Relaxed point defects in AlNbBr8 (Cmcm)

Each is one defect in a periodic cell, named by the atoms that it adds and removes. Nearby atoms may have rearranged, and its site needn't be the most stable one. Unless it was free, the lattice is the bulk crystal's, which may come from another functional.

One Br vacancy (Al6Br47Nb6, charge +1), relaxed in r2SCAN+rVV10:
59
Lattice="8.1933 0 -8.5735 4.0967 8.9931 8.5735 4.0967 -8.9931 8.5735" pbc="T T T"
Br 8.168 2.145 -4.517
Br 8.206 -2.086 -4.035
Al 8.221 -3.344 -2.154
Br 10.434 0.444 -2.219
Br 10.032 -4.868 -2.148
Br 5.921 0.37 -2.102
Br 10.488 4.122 -2.086
Br 4.1 -2.387 -0.324
Br 8.236 -2.108 -0.251
Br 8.234 2.033 0.265
Br 4.059 2.332 0.315
Br 12.329 2.295 0.255
Br 10.537 -4.109 1.876
Nb 12.291 -1.902 1.864
Br 5.886 -4.159 2.128
Nb 4.098 -1.959 2.108
Br 2.245 -0.419 2.116
Br 5.962 -0.445 2.128
Al 8.23 3.32 2.132
Br 6.412 4.832 2.116
Br 10.018 4.862 2.109
Nb 8.192 7.037 2.119
Br 10.042 8.582 2.109
Br 10.452 -0.437 2.239
Al 12.29 -4.767 3.29
Br 4.056 2.422 3.944
Br 8.202 -6.662 4.021
Br 8.255 2.094 4.037
Br 12.322 2.304 4.014
Br 12.275 -2.715 4.508
Br 8.23 -2.173 4.511
Br 4.091 -2.366 4.552
Br 8.201 6.63 4.556
Br 5.989 0.443 6.291
Br 6.351 -4.888 6.423
Al 8.165 -3.372 6.429
Nb 4.122 1.95 6.374
Br 5.901 4.133 6.401
Br 10.521 4.115 6.416
Al 4.098 5.659 6.419
Br 6.272 -8.593 6.455
Nb 8.158 -7.108 6.454
Br 9.969 -4.903 6.507
Br 10.465 0.38 6.461
Br 14.199 0.433 6.521
Nb 12.306 1.924 6.464
Br 4.11 -2.112 8.06
Br 12.286 -2.366 8.245
Br 8.14 -2.097 8.303
Br 4.108 6.9 8.307
Br 8.154 2.051 8.819
Br 12.275 2.378 8.898
Br 5.862 -4.106 10.47
Br 10.419 -0.449 10.69
Al 8.172 3.313 10.701
Br 6.378 4.851 10.699
Br 5.941 -0.443 10.819
Br 8.172 2.06 12.59
Br 8.15 -2.135 13.072

One Br vacancy (Al6Br47Nb6, charge -1), relaxed in r2SCAN+rVV10:
59
Lattice="8.1933 0 -8.5735 4.0967 8.9931 8.5735 4.0967 -8.9931 8.5735" pbc="T T T"
Br 8.308 2.579 -4.636
Br 8.18 -2.177 -4.174
Br 9.956 -4.853 -2.152
Al 8.129 -3.363 -2.245
Br 10.421 0.39 -2.17
Br 6.022 0.47 -2.199
Br 10.543 4.113 -1.965
Br 8.067 -2.032 -0.421
Br 4.118 -2.311 -0.284
Br 8.182 2.095 0.239
Br 12.357 -6.421 0.348
Br 4.124 2.403 0.263
Br 12.318 2.222 0.355
Al 12.035 -5.024 2.144
Br 5.926 -4.104 2.15
Nb 12.159 -2.135 2.147
Br 10.286 -0.549 2.13
Al 8.22 3.322 2.138
Br 10.022 4.851 2.109
Nb 8.23 7.057 2.114
Br 10.073 8.611 2.082
Br 9.931 -3.983 2.152
Nb 4.114 -1.915 2.163
Br 2.275 -0.351 2.17
Br 5.988 -0.404 2.177
Br 6.434 4.863 2.15
Br 8.185 -6.731 3.945
Br 8.197 2.096 4.037
Br 12.305 2.313 3.958
Br 4.111 2.425 4.054
Br 12.493 -2.695 4.538
Br 4.085 -2.364 4.598
Br 8.25 6.663 4.563
Br 8.126 -1.966 4.7
Br 6.409 -4.904 6.308
Br 9.984 -4.846 6.343
Nb 8.217 -7.05 6.399
Br 10.477 0.33 6.375
Br 14.189 0.399 6.423
Nb 12.305 1.903 6.391
Br 10.448 4.079 6.376
Br 6.349 -8.572 6.477
Al 8.171 -3.343 6.486
Br 5.943 0.347 6.458
Nb 4.107 1.901 6.483
Br 5.955 4.087 6.544
Al 4.162 5.618 6.49
Br 12.306 -2.358 8.249
Br 4.283 -2.689 8.327
Br 4.176 6.934 8.336
Br 8.151 -2.284 8.479
Br 8.245 2.082 8.837
Br 12.247 2.319 8.833
Br 5.869 -0.58 10.74
Br 10.439 -0.449 10.699
Al 8.226 3.345 10.713
Br 6.416 4.86 10.695
Br 8.213 2.11 12.609
Br 8.222 -2.221 13.12

One Al vacancy (Al5Br48Nb6, charge -3), relaxed in r2SCAN+rVV10:
59
Lattice="8.1933 0 -8.5735 4.0967 8.9931 8.5735 4.0967 -8.9931 8.5735" pbc="T T T"
Br 8.224 1.708 -4.494
Br 8.241 -2.206 -4.022
Br 10.366 0.449 -2.274
Br 10.451 4.127 -2.302
Br 5.964 0.483 -2.208
Al 8.205 -3.376 -2.086
Br 10.032 -4.866 -1.985
Br 4.065 -2.29 -0.329
Br 8.146 -2.052 -0.26
Br 12.266 -7.277 0.2
Br 8.191 2.181 0.237
Br 12.188 2.339 0.239
Br 4.16 2.408 0.302
Br 5.873 -4.08 2.1
Nb 12.295 -2.341 2.143
Nb 4.012 -1.872 2.121
Br 2.147 -0.383 2.119
Br 5.888 -0.363 2.148
Br 10.523 -4.103 2.172
Br 10.533 -0.478 2.181
Al 8.198 3.377 2.154
Br 6.416 4.911 2.183
Br 10.03 4.874 2.205
Nb 8.281 7.127 2.163
Br 10.138 8.625 2.163
Br 4.088 2.356 3.927
Br 8.136 -6.575 3.983
Br 8.199 2.11 4.026
Br 12.403 2.336 4.044
Br 4.032 -2.354 4.547
Br 8.112 -2.079 4.545
Br 8.23 6.704 4.612
Br 12.348 -2.291 4.696
Br 10.017 -4.821 6.333
Nb 8.197 -7.001 6.428
Al 8.194 -3.322 6.431
Br 5.899 0.405 6.405
Br 10.489 0.406 6.449
Nb 4.027 1.933 6.375
Br 5.906 4.124 6.395
Al 4.084 5.618 6.368
Br 6.33 -8.506 6.485
Br 6.375 -4.824 6.536
Nb 12.365 1.932 6.483
Br 10.482 4.12 6.451
Br 14.217 0.447 6.569
Br 4.041 -2.303 8.165
Br 12.356 -2.348 8.31
Br 8.279 -2.071 8.311
Br 4.053 6.787 8.305
Br 8.191 2.108 8.828
Br 12.288 2.36 8.931
Br 6.358 4.867 10.65
Br 5.885 -4.095 10.675
Br 5.856 -0.471 10.674
Br 10.499 -0.362 10.715
Al 8.189 3.374 10.702
Br 8.202 2.18 12.621
Br 8.239 -2.047 13.119

One interstitial Br atom (Al6Br49Nb6, charge +1), relaxed in r2SCAN+rVV10:
61
Lattice="8.1933 0 -8.5735 4.0967 8.9931 8.5735 4.0967 -8.9931 8.5735" pbc="T T T"
Br 8.012 2.075 -4.553
Br 8.195 -2.154 -4.108
Br 10.359 0.402 -2.334
Al 8.177 -3.367 -2.206
Br 10.457 4.164 -2.201
Br 9.988 -4.887 -2.143
Br 5.948 0.365 -2.114
Br 4.088 -2.344 -0.266
Br 8.134 -2.107 -0.325
Br 12.282 -7.028 0.194
Br 8.205 2.05 0.225
Br 12.079 2.249 0.215
Br 4.098 2.34 0.318
Br 10.365 -4.264 1.877
Al 12.254 -5.807 2.078
Al 8.221 3.298 2.116
Br 6.416 4.813 2.147
Br 10.019 4.827 2.125
Br 10.059 8.531 2.135
Br 6.024 -3.978 2.169
Nb 11.905 -2.191 2.195
Nb 4.094 -1.852 2.155
Br 10.131 -0.603 2.171
Br 2.209 -0.372 2.157
Br 5.941 -0.326 2.154
Nb 8.206 7.008 2.151
Br 4.043 2.446 3.913
Br 8.181 -6.675 4.022
Br 8.231 2.048 4.011
Br 12.282 2.324 3.98
Br 11.982 -2.576 4.647
Br 4.088 -2.336 4.584
Br 8.212 6.595 4.588
Br 8.12 -2.103 4.657
Br 5.921 0.476 6.296
Nb 4.007 1.943 6.336
Br 10.42 0.381 6.434
Nb 12.28 1.907 6.42
Br 10.47 4.096 6.368
Br 6.347 -8.64 6.467
Nb 8.191 -7.106 6.46
Br 6.372 -4.901 6.496
Br 9.995 -4.915 6.454
Al 8.184 -3.401 6.515
Br 14.13 0.375 6.453
Br 5.885 4.067 6.477
Al 4.121 5.63 6.458
Br 12.287 -2.38 8.281
Br 8.235 -2.219 8.439
Br 4.365 -1.941 8.432
Br 4.102 6.863 8.353
Br 8.486 2.402 8.767
Br 12.262 2.326 8.865
Br 6.873 0.71 9.9
Br 5.745 -4.188 10.726
Br 10.459 -0.44 10.73
Br 6.436 4.841 10.728
Al 8.344 3.515 10.864
Br 5.633 -0.671 11.526
Br 8.394 2.225 12.702
Br 8.333 -2.135 13.135

One interstitial Br atom (Al6Br49Nb6, charge -1), loosely relaxed in r2SCAN+rVV10:
61
Lattice="8.1933 0 -8.5735 4.0967 8.9931 8.5735 4.0967 -8.9931 8.5735" pbc="T T T"
Br 5.987 0.008 -6.149
Br 8.277 2.257 -4.446
Br 8.332 -1.787 -3.534
Br 5.61 0.43 -2.41
Br 10.745 4.127 -2.442
Br 10.564 0.614 -2.123
Br 9.968 -4.851 -2.017
Al 8.183 -3.307 -1.865
Br 4.109 -2.263 -0.21
Br 8.105 -2.256 0.131
Br 3.758 2.269 0.182
Br 12.277 -6.901 0.324
Br 7.13 1.4 0.389
Br 10.07 3.099 0.804
Al 8.079 2.871 1.858
Br 6.74 4.802 2.008
Br 10.53 -4.103 2.139
Nb 12.293 -1.889 2.133
Al 12.348 -5.6 2.172
Br 5.761 -4.173 2.239
Br 2.065 -0.5 2.234
Br 10.458 -0.355 2.163
Nb 3.921 -2.037 2.252
Nb 8.588 7.094 2.301
Br 5.809 -0.631 2.533
Br 10.366 5.515 2.901
Br 4.208 2.275 3.662
Br 7.992 -6.399 3.905
Br 8.36 2.02 3.961
Br 12.276 2.375 4.052
Br 8.322 -2.204 4.466
Br 12.343 -2.333 4.572
Br 3.785 -2.552 4.677
Br 7.876 6.869 4.715
Br 6.101 4.129 5.894
Br 6.035 0.21 5.991
Nb 4.357 1.932 6.116
Al 4.314 5.672 6.101
Br 6.035 -8.445 6.214
Nb 7.921 -6.981 6.308
Br 6.244 -4.706 6.411
Al 8.166 -3.329 6.426
Br 9.895 -4.918 6.532
Br 10.475 0.362 6.473
Br 14.163 0.45 6.509
Nb 12.282 1.944 6.485
Br 10.477 4.178 6.461
Br 4.38 6.8 8.061
Br 4.044 -2.259 8.255
Br 8.174 -2.027 8.269
Br 12.86 -2.349 8.421
Br 4.821 2.336 8.478
Br 8.307 2.04 8.798
Br 12.227 2.364 8.914
Br 10.631 -0.518 10.524
Br 5.937 -4.063 10.627
Br 6.264 4.783 10.608
Br 5.96 -0.375 10.68
Al 8.095 3.282 10.676
Br 7.958 2.08 12.579
Br 8.204 -1.998 12.857

One interstitial Al atom (Al7Br48Nb6, charge +3), relaxed in r2SCAN+rVV10:
61
Lattice="8.1933 0 -8.5735 4.0967 8.9931 8.5735 4.0967 -8.9931 8.5735" pbc="T T T"
Br 8.183 2.337 -4.531
Br 8.297 -2.032 -4.025
Br 10.378 0.486 -2.47
Al 8.446 -3.26 -2.158
Br 5.91 0.398 -2.231
Br 10.219 -4.743 -1.984
Br 10.501 4.067 -2.049
Br 4.07 -2.335 -0.325
Br 12.044 -1.75 -0.25
Br 8.454 -1.733 -0.262
Al 10.307 0.011 -0.017
Br 12.302 -6.975 0.23
Br 8.437 1.749 0.235
Br 12.039 1.782 0.242
Br 4.012 2.283 0.25
Br 6.571 4.586 1.798
Br 10.211 4.76 1.933
Al 12.152 -5.669 2.033
Br 10.461 -4.009 2.048
Br 5.889 -4.133 2.123
Nb 4.093 -1.952 2.12
Br 2.242 -0.411 2.135
Br 5.956 -0.416 2.133
Al 8.455 3.262 2.135
Nb 8.261 6.964 2.099
Br 10.076 8.509 2.266
Nb 12.378 -2.047 2.418
Br 10.365 -0.425 2.44
Br 4.032 2.47 3.81
Br 8.16 -6.591 3.957
Br 8.379 2.093 4.052
Br 12.325 2.581 4.164
Br 8.207 6.267 4.462
Br 4.123 -2.34 4.57
Br 8.145 -2.079 4.617
Br 12.125 -2.356 4.766
Br 5.966 0.471 6.173
Nb 4.228 2.082 6.159
Br 6.3 -8.632 6.313
Nb 8.128 -7.086 6.367
Br 6.316 -4.884 6.42
Br 14.215 0.466 6.405
Br 9.941 -4.868 6.473
Al 8.118 -3.364 6.49
Al 4.039 5.684 6.495
Br 10.516 0.546 6.592
Nb 12.4 2.023 6.568
Br 5.822 4.005 6.75
Br 10.7 4.352 6.776
Br 12.423 -2.317 8.222
Br 4.102 7.017 8.286
Br 8.095 -2.089 8.372
Br 8.115 2.081 8.789
Br 12.495 2.361 9.003
Br 5.765 -4.004 10.449
Br 10.483 -0.553 10.717
Al 8.178 3.331 10.688
Br 6.377 4.872 10.718
Br 5.971 -0.48 10.989
Br 8.178 2.043 12.548
Br 8.322 -2.437 13.009

One interstitial Al atom (Al7Br48Nb6, charge +2, atomic moments summing to 0.9 μB), relaxed in r2SCAN+rVV10:
61
Lattice="8.1933 0 -8.5735 4.0967 8.9931 8.5735 4.0967 -8.9931 8.5735" pbc="T T T"
Br 8.14 2.281 -4.53
Br 8.269 -2.092 -4.032
Br 10.356 0.479 -2.449
Br 5.899 0.382 -2.253
Al 8.421 -3.263 -2.127
Br 10.192 -4.755 -1.959
Br 10.504 4.086 -2.044
Br 4.083 -2.31 -0.32
Br 12.043 -1.781 -0.271
Br 8.424 -1.745 -0.253
Al 10.342 0.008 -0.007
Br 8.413 1.758 0.243
Br 4.035 2.261 0.241
Br 12.297 -6.981 0.255
Br 12.038 1.803 0.264
Br 6.566 4.622 1.796
Br 10.192 4.775 1.919
Br 10.476 -4.032 2.041
Al 12.203 -5.653 2.062
Br 5.897 -4.118 2.12
Nb 4.082 -1.942 2.131
Br 2.225 -0.416 2.146
Al 8.436 3.268 2.12
Nb 8.256 6.974 2.103
Br 5.94 -0.405 2.168
Br 10.083 8.51 2.273
Nb 12.385 -2.029 2.383
Br 10.353 -0.426 2.438
Br 4.043 2.497 3.804
Br 8.144 -6.591 3.949
Br 8.362 2.137 4.058
Br 12.313 2.605 4.162
Br 8.205 6.272 4.467
Br 4.103 -2.374 4.568
Br 8.129 -2.113 4.597
Br 12.196 -2.416 4.772
Br 5.98 0.474 6.193
Nb 4.208 2.069 6.189
Br 6.29 -8.622 6.318
Nb 8.129 -7.087 6.363
Br 6.325 -4.887 6.44
Br 9.943 -4.887 6.449
Br 14.209 0.473 6.377
Al 8.134 -3.367 6.483
Br 10.509 0.526 6.545
Al 4.074 5.67 6.47
Nb 12.385 2.011 6.555
Br 5.852 4.055 6.709
Br 10.679 4.335 6.793
Br 12.409 -2.278 8.229
Br 4.093 7.033 8.256
Br 8.147 -2.102 8.365
Br 8.167 2.075 8.8
Br 12.47 2.322 8.996
Br 5.813 -4.057 10.496
Br 10.483 -0.532 10.739
Al 8.194 3.338 10.683
Br 6.382 4.865 10.684
Br 5.982 -0.451 10.958
Br 8.192 2.093 12.57
Br 8.308 -2.375 13.01

One interstitial Nb atom (Al6Br48Nb7, charge +5), loosely relaxed in r2SCAN+rVV10:
61
Lattice="8.1933 0 -8.5735 4.0967 8.9931 8.5735 4.0967 -8.9931 8.5735" pbc="T T T"
Br 8.241 2.322 -4.512
Br 8.249 -2.117 -4.165
Br 10.443 0.393 -2.561
Br 5.94 0.477 -2.139
Br 10.065 -4.899 -2.015
Br 10.472 3.974 -1.939
Br 8.399 -1.784 -0.467
Br 4.103 -2.358 -0.372
Br 11.999 -1.865 -0.293
Br 12.148 7.038 -0.243
Nb 9.994 -0.054 -0.055
Br 12.153 -7.063 0.221
Br 8.431 1.714 0.344
Br 12.023 1.72 0.27
Br 4.075 2.388 0.331
Br 6.441 4.876 1.863
Br 9.969 4.959 1.942
Al 12.132 -5.756 2.028
Br 10.456 -4.069 2.041
Nb 8.111 7.145 2.026
Br 5.933 -4.143 2.078
Nb 4.127 -1.95 2.07
Br 2.291 -0.395 2.073
Br 6.007 -0.437 2.059
Nb 12.457 -2.185 2.341
Br 10.381 -0.505 2.473
Br 9.936 8.598 2.493
Al 8.19 4.233 3.274
Br 4.121 2.481 3.879
Br 8.17 -6.534 4.033
Br 12.249 2.762 3.991
Br 8.186 2.161 4.087
Br 4.142 -2.368 4.519
Br 8.14 -2.03 4.613
Br 8.12 6.195 4.614
Br 12.269 -2.465 4.699
Al 12.384 4.804 5.216
Br 14.116 0.464 6.175
Nb 4.293 2.1 6.223
Br 5.983 0.45 6.296
Br 10.422 0.539 6.307
Br 6.329 -8.568 6.437
Nb 8.143 -7.007 6.453
Br 6.349 -4.813 6.482
Br 9.989 -4.789 6.499
Al 8.161 -3.298 6.507
Nb 12.311 1.953 6.643
Al 3.952 5.667 6.57
Br 10.631 4.193 6.674
Br 5.805 4.03 6.865
Br 12.249 -1.962 8.214
Br 8.166 -1.993 8.377
Br 8.193 2.016 8.81
Br 12.338 2.13 9.023
Br 5.791 -4.109 10.338
Br 6.414 4.863 10.637
Al 8.225 3.321 10.679
Br 5.975 -0.545 10.83
Br 10.352 -0.436 11.022
Br 8.183 2.095 12.581
Br 8.191 -2.514 13.059

One interstitial Nb atom (Al6Br48Nb7, charge +4, atomic moments summing to 0.9 μB), loosely relaxed in r2SCAN+rVV10:
61
Lattice="8.1933 0 -8.5735 4.0967 8.9931 8.5735 4.0967 -8.9931 8.5735" pbc="T T T"
Br 8.23 2.273 -4.532
Br 8.254 -2.138 -4.207
Br 10.432 0.406 -2.534
Br 5.922 0.445 -2.169
Br 10.068 -4.899 -2.005
Br 10.456 4.019 -1.973
Br 4.13 -2.345 -0.369
Br 8.317 -1.784 -0.376
Br 11.975 -1.877 -0.274
Br 12.145 7.04 -0.232
Nb 9.961 -0.036 -0.021
Br 12.156 -7.066 0.229
Br 8.344 1.752 0.302
Br 11.999 1.777 0.274
Br 4.091 2.356 0.32
Br 6.422 4.88 1.856
Br 9.954 4.955 1.925
Al 12.158 -5.734 2.03
Nb 8.11 7.139 2.023
Br 5.957 -4.127 2.076
Br 10.455 -4.091 2.051
Nb 4.134 -1.945 2.077
Br 2.292 -0.402 2.063
Br 5.99 -0.416 2.098
Nb 12.441 -2.155 2.345
Br 10.406 -0.473 2.49
Br 9.928 8.597 2.498
Al 8.175 4.213 3.248
Br 4.102 2.468 3.876
Br 8.155 -6.548 4.023
Br 12.267 2.765 3.989
Br 8.18 2.174 4.126
Br 4.126 -2.382 4.514
Br 8.146 -2.072 4.586
Br 8.118 6.181 4.596
Br 12.248 -2.461 4.713
Al 12.396 4.808 5.22
Br 14.126 0.467 6.17
Nb 4.251 2.074 6.232
Br 5.993 0.453 6.318
Br 10.434 0.532 6.297
Br 6.324 -8.573 6.437
Nb 8.149 -7.022 6.445
Br 6.359 -4.827 6.492
Br 9.995 -4.827 6.484
Al 8.176 -3.316 6.486
Nb 12.32 1.952 6.635
Al 3.968 5.661 6.575
Br 10.636 4.184 6.666
Br 5.792 4.038 6.851
Br 12.256 -1.956 8.21
Br 8.208 -2.006 8.344
Br 8.252 2.02 8.816
Br 12.344 2.126 9.016
Br 5.8 -4.117 10.37
Br 6.434 4.851 10.61
Al 8.257 3.328 10.676
Br 6.01 -0.538 10.838
Br 10.346 -0.444 11.011
Br 8.213 2.133 12.597
Br 8.219 -2.443 13.091

Br in place of one Al atom (Al5Br49Nb6, charge -2), loosely relaxed in r2SCAN+rVV10:
60
Lattice="8.1933 0 -8.5735 4.0967 8.9931 8.5735 4.0967 -8.9931 8.5735" pbc="T T T"
Br 8.171 -2.163 -4.092
Br 8.206 1.987 -3.834
Al 8.152 -3.334 -2.151
Br 9.951 -4.849 -2.091
Br 10.511 4.151 -2.14
Br 5.86 0.394 -2.035
Br 10.533 0.381 -1.935
Br 4.121 -2.345 -0.317
Br 8.14 -2.016 -0.32
Br 8.111 2.154 0.201
Br 3.954 2.393 0.298
Br 12.347 2.474 0.343
Br 5.947 -4.121 2.122
Br 10.395 -3.912 2.101
Nb 12.23 -2.204 2.128
Nb 4.142 -1.93 2.129
Br 2.253 -0.461 2.125
Br 5.976 -0.383 2.113
Br 10.486 -0.34 2.081
Al 8.126 3.324 2.13
Br 9.934 4.838 2.145
Nb 8.114 7.031 2.137
Br 10.016 8.482 2.113
Br 12.237 -6.989 2.224
Br 6.315 4.848 2.169
Br 8.267 -6.639 3.973
Br 8.119 2.087 4.017
Br 4.032 2.282 4.045
Br 12.252 2.456 3.971
Br 4.133 -2.34 4.562
Br 8.152 -2.032 4.559
Br 8.15 6.64 4.588
Br 12.201 -2.272 4.675
Br 6.323 -8.58 6.338
Br 14.04 0.365 6.277
Nb 8.151 -7.029 6.426
Br 6.359 -4.835 6.383
Br 9.938 -4.835 6.436
Al 8.15 -3.294 6.434
Br 10.364 0.454 6.36
Nb 12.255 1.941 6.38
Br 5.935 4.162 6.382
Al 4.114 5.667 6.415
Br 6.001 0.453 6.518
Nb 4.123 1.954 6.509
Br 10.435 4.145 6.473
Br 4.098 -2.285 8.15
Br 4.028 -7.031 8.275
Br 12.208 -2.385 8.278
Br 8.164 -2.083 8.342
Br 4.118 6.87 8.335
Br 8.246 2.106 8.836
Br 12.313 2.272 8.842
Br 5.857 -3.921 10.728
Br 5.826 -0.389 10.739
Br 10.387 -0.403 10.727
Al 8.233 3.349 10.719
Br 6.429 4.869 10.695
Br 8.207 2.159 12.636
Br 8.178 -2.06 13.121

Br in place of one Al atom (Al5Br49Nb6, charge -1, atomic moments summing to 0.8 μB), loosely relaxed in r2SCAN+rVV10:
60
Lattice="8.1933 0 -8.5735 4.0967 8.9931 8.5735 4.0967 -8.9931 8.5735" pbc="T T T"
Br 8.155 -2.108 -4.1
Br 8.265 2.045 -3.911
Br 9.946 -4.839 -2.173
Al 8.14 -3.324 -2.189
Br 5.892 0.397 -2.067
Br 10.518 4.121 -2.065
Br 10.542 0.363 -1.905
Br 4.129 -2.362 -0.309
Br 8.139 -2.049 -0.323
Br 8.117 2.157 0.212
Br 3.976 2.369 0.29
Br 12.397 2.428 0.373
Br 5.946 -4.134 2.138
Br 10.317 -3.918 2.113
Nb 12.073 -2.159 2.137
Nb 4.153 -1.945 2.135
Br 2.269 -0.46 2.121
Br 5.992 -0.401 2.11
Br 10.427 -0.322 2.089
Al 8.127 3.356 2.128
Br 9.936 4.874 2.129
Nb 8.127 7.064 2.131
Br 9.993 8.585 2.106
Br 12.476 -6.681 2.199
Br 6.32 4.88 2.162
Br 12.256 2.409 3.937
Br 8.247 -6.64 3.973
Br 8.126 2.107 4.011
Br 4.036 2.279 4.076
Br 4.137 -2.339 4.574
Br 8.146 -2.046 4.563
Br 8.165 6.661 4.575
Br 12.137 -2.304 4.654
Br 6.344 -8.607 6.34
Br 14.056 0.373 6.294
Nb 8.161 -7.043 6.419
Br 6.356 -4.861 6.373
Br 9.942 -4.847 6.441
Al 8.144 -3.317 6.433
Br 10.372 0.453 6.363
Nb 12.253 1.946 6.359
Br 5.938 4.147 6.41
Br 10.435 4.141 6.412
Br 6.018 0.431 6.515
Nb 4.146 1.932 6.531
Al 4.116 5.65 6.455
Br 4.044 -2.333 8.196
Br 4.046 -6.922 8.309
Br 12.214 -2.35 8.273
Br 8.133 -2.126 8.351
Br 4.119 6.888 8.353
Br 8.242 2.093 8.836
Br 12.299 2.318 8.809
Br 5.844 -0.566 10.745
Br 10.364 -0.415 10.724
Al 8.23 3.336 10.722
Br 6.434 4.867 10.714
Br 5.795 -4.032 10.754
Br 8.197 2.118 12.625
Br 8.153 -2.11 13.139

Br in place of one Nb atom (Al6Br49Nb5, charge +2), relaxed in r2SCAN+rVV10:
60
Lattice="8.1933 0 -8.5735 4.0967 8.9931 8.5735 4.0967 -8.9931 8.5735" pbc="T T T"
Br 8.122 2.225 -4.574
Br 8.164 -2.206 -3.893
Br 10.414 0.425 -2.503
Br 10.506 4.202 -2.378
Br 5.973 0.304 -2.182
Al 8.123 -3.337 -1.93
Br 9.955 -4.822 -1.816
Br 11.98 -1.862 -0.325
Br 3.945 -2.409 -0.224
Br 8.102 -2.018 -0.09
Br 8.32 2.11 -0.122
Br 12.17 2.362 0.016
Br 12.368 -6.809 0.278
Br 4.106 2.248 0.269
Al 8.445 3.318 1.758
Br 10.221 4.803 2.029
Al 12.273 -5.447 2.124
Br 5.7 -4.336 2.093
Nb 8.337 6.997 2.107
Br 10.183 8.527 2.052
Br 10.367 -4.126 2.158
Nb 3.963 -2.009 2.207
Br 12.269 -1.535 2.166
Br 5.839 -0.521 2.231
Br 6.6 4.677 2.181
Br 2.125 -0.474 2.27
Br 10.304 0.13 2.637
Br 8.543 1.769 3.576
Br 4.06 2.437 3.738
Br 8.24 -6.669 3.992
Br 12.405 2.403 4.269
Br 8.379 6.547 4.526
Br 4.038 -2.545 4.623
Br 8.242 -2.207 4.562
Br 12.59 -1.929 4.663
Br 5.948 0.457 6.145
Nb 4.056 1.959 6.153
Br 5.948 4.103 6.223
Al 4.171 5.663 6.206
Br 6.368 -8.69 6.366
Nb 8.222 -7.165 6.415
Br 6.4 -4.954 6.437
Br 10.027 -4.962 6.439
Al 8.211 -3.451 6.455
Br 10.41 0.444 6.645
Br 10.424 4.106 6.647
Nb 12.292 1.963 6.69
Br 14.141 0.437 6.778
Br 4.17 6.876 8.123
Br 12.321 -2.471 8.254
Br 8.22 -2.243 8.378
Br 12.227 2.369 9.123
Br 7.846 1.718 9.299
Br 6.079 0.116 10.254
Br 5.983 -4.12 10.648
Br 10.571 -0.492 10.715
Br 6.174 4.783 10.767
Al 7.947 3.308 11.093
Br 8.264 -2.092 12.881
Br 8.05 2.131 12.992

Br in place of one Nb atom (Al6Br49Nb5, charge -2), relaxed in r2SCAN+rVV10:
60
Lattice="8.1933 0 -8.5735 4.0967 8.9931 8.5735 4.0967 -8.9931 8.5735" pbc="T T T"
Br 8.258 1.891 -4.568
Br 8.185 -2.147 -4.261
Al 8.126 -3.323 -2.325
Br 5.954 0.334 -2.34
Br 9.953 -4.807 -2.188
Br 10.493 0.463 -2.2
Br 10.533 4.162 -2.035
Br 8.033 -2.048 -0.482
Br 4.147 -2.312 -0.247
Br 8.126 2.108 0.182
Br 12.259 -7.17 0.279
Br 4.281 2.166 0.274
Br 12.297 2.25 0.371
Al 12.325 -5.751 2.116
Br 9.812 -0.675 2.094
Al 8.12 3.337 2.077
Br 6.318 4.867 2.061
Br 9.918 4.866 2.072
Nb 8.103 7.061 2.103
Br 9.912 8.631 2.142
Br 10.44 -4.461 2.156
Br 5.943 -4.137 2.153
Nb 4.169 -1.94 2.206
Br 12.276 -1.305 2.16
Br 6.054 -0.456 2.221
Br 2.361 -0.371 2.224
Br 12.293 2.328 3.929
Br 8.04 -6.685 3.979
Br 8.096 2.176 4.014
Br 4.211 2.499 4.065
Br 8.034 -2.273 4.542
Br 8.122 6.597 4.539
Br 4.151 -2.386 4.639
Br 12.208 -1.913 4.672
Br 10.014 -4.974 6.311
Br 10.408 4.162 6.263
Nb 8.205 -7.127 6.404
Al 8.194 -3.465 6.431
Br 6.024 0.471 6.426
Br 10.367 0.506 6.389
Br 14.079 0.469 6.449
Nb 12.243 2.001 6.391
Br 6.346 -8.648 6.49
Nb 4.15 1.975 6.475
Br 6.392 -4.986 6.626
Br 5.976 4.147 6.663
Al 4.162 5.654 6.661
Br 12.236 -2.307 8.234
Br 8.359 -2.153 8.241
Br 4.129 -1.89 8.221
Br 4.101 6.871 8.57
Br 8.264 2.115 8.848
Br 12.186 2.456 8.816
Br 6.039 -4.489 10.619
Br 10.317 -0.445 10.717
Br 6.451 4.863 10.744
Br 6.558 -0.753 10.801
Al 8.241 3.324 10.754
Br 8.24 2.137 12.674
Br 8.342 -2.096 13.369
